Relaxed structures: Sb4Te3

In Sb4Te3, one Sb atom in 16 (3-fold site) was replaced by Cr or Ir. All runs used one cell of 28 atoms, in which the atoms and the lattice relaxed.

Cr substituting for Sb (3-fold site) in Sb4Te3 (R-3m), 1 in 16, spin-polarized, relaxed in r2SCAN:
{"group": "R3m", "cell": {"a": 8.646, "c": 41.738}, "sites": [["Cr", "3a", 0, 0, 0.8647], ["Sb", "3a", 0, 0, 0.1495], ["Sb", "3a", 0, 0, 0.2953], ["Sb", "3a", 0, 0, 0.7199], ["Sb", "9b", 0.1675, 0.3349, 0.0461], ["Sb", "9b", 0.1692, 0.3385, 0.1838], ["Sb", "9b", 0.1713, 0.3426, 0.6142], ["Sb", "9b", 0.1843, 0.3685, 0.4878], ["Te", "3a", 0, 0, 0.4199], ["Te", "3a", 0, 0, 0.5762], ["Te", "3a", 0, 0, 0.998], ["Te", "9b", 0.0022, 0.5011, 0.9986], ["Te", "9b", 0.0179, 0.5089, 0.5735], ["Te", "9b", 0.1679, 0.3359, 0.7549]]}

Cr substituting for Sb (3-fold site) in Sb4Te3 (R-3m), 1 in 16, spin-polarized, relaxed in PBEsol:
{"group": "R3m", "cell": {"a": 8.54, "c": 39.974}, "sites": [["Cr", "3a", 0, 0, 0.3631], ["Sb", "3a", 0, 0, 0.2164], ["Sb", "3a", 0, 0, 0.6474], ["Sb", "3a", 0, 0, 0.7879], ["Sb", "9b", 0.1685, 0.337, 0.5487], ["Sb", "9b", 0.169, 0.3381, 0.6843], ["Sb", "9b", 0.1695, 0.3389, 0.1159], ["Sb", "9b", 0.1863, 0.3726, 0.986], ["Te", "3a", 0, 0, 0.0748], ["Te", "3a", 0, 0, 0.4995], ["Te", "3a", 0, 0, 0.9257], ["Te", "9b", 0.0017, 0.5009, 0.9244], ["Te", "9b", 0.0031, 0.5015, 0.4979], ["Te", "9b", 0.0194, 0.5097, 0.0712]]}

Ir substituting for Sb (3-fold site) in Sb4Te3 (R-3m), 1 in 16, relaxed in r2SCAN:
{"group": "R3m", "cell": {"a": 8.614, "c": 41.835}, "sites": [["Ir", "3a", 0, 0, 0.1369], ["Sb", "3a", 0, 0, 0.2791], ["Sb", "3a", 0, 0, 0.7035], ["Sb", "3a", 0, 0, 0.849], ["Sb", "9b", 0.0005, 0.5002, 0.2875], ["Sb", "9b", 0.0043, 0.5022, 0.1482], ["Sb", "9b", 0.0111, 0.5056, 0.7202], ["Sb", "9b", 0.0481, 0.524, 0.8429], ["Te", "3a", 0, 0, 0.002], ["Te", "3a", 0, 0, 0.4241], ["Te", "3a", 0, 0, 0.5807], ["Te", "9b", 0.004, 0.502, 0.5781], ["Te", "9b", 0.1676, 0.3351, 0.3347], ["Te", "9b", 0.1838, 0.3676, 0.7632]]}

Ir substituting for Sb (3-fold site) in Sb4Te3 (R-3m), 1 in 16, relaxed in PBEsol:
{"group": "R3m", "cell": {"a": 8.502, "c": 39.886}, "sites": [["Ir", "3a", 0, 0, 0.8607], ["Sb", "3a", 0, 0, 0.1476], ["Sb", "3a", 0, 0, 0.2845], ["Sb", "3a", 0, 0, 0.7146], ["Sb", "9b", 0.168, 0.3361, 0.1852], ["Sb", "9b", 0.1686, 0.3372, 0.0489], ["Sb", "9b", 0.1694, 0.3387, 0.6163], ["Sb", "9b", 0.1892, 0.3784, 0.4873], ["Te", "3a", 0, 0, 0.0002], ["Te", "3a", 0, 0, 0.4267], ["Te", "3a", 0, 0, 0.5749], ["Te", "9b", 0.0032, 0.5016, 0.4248], ["Te", "9b", 0.0063, 0.5032, 0.9981], ["Te", "9b", 0.0314, 0.5157, 0.5696]]}
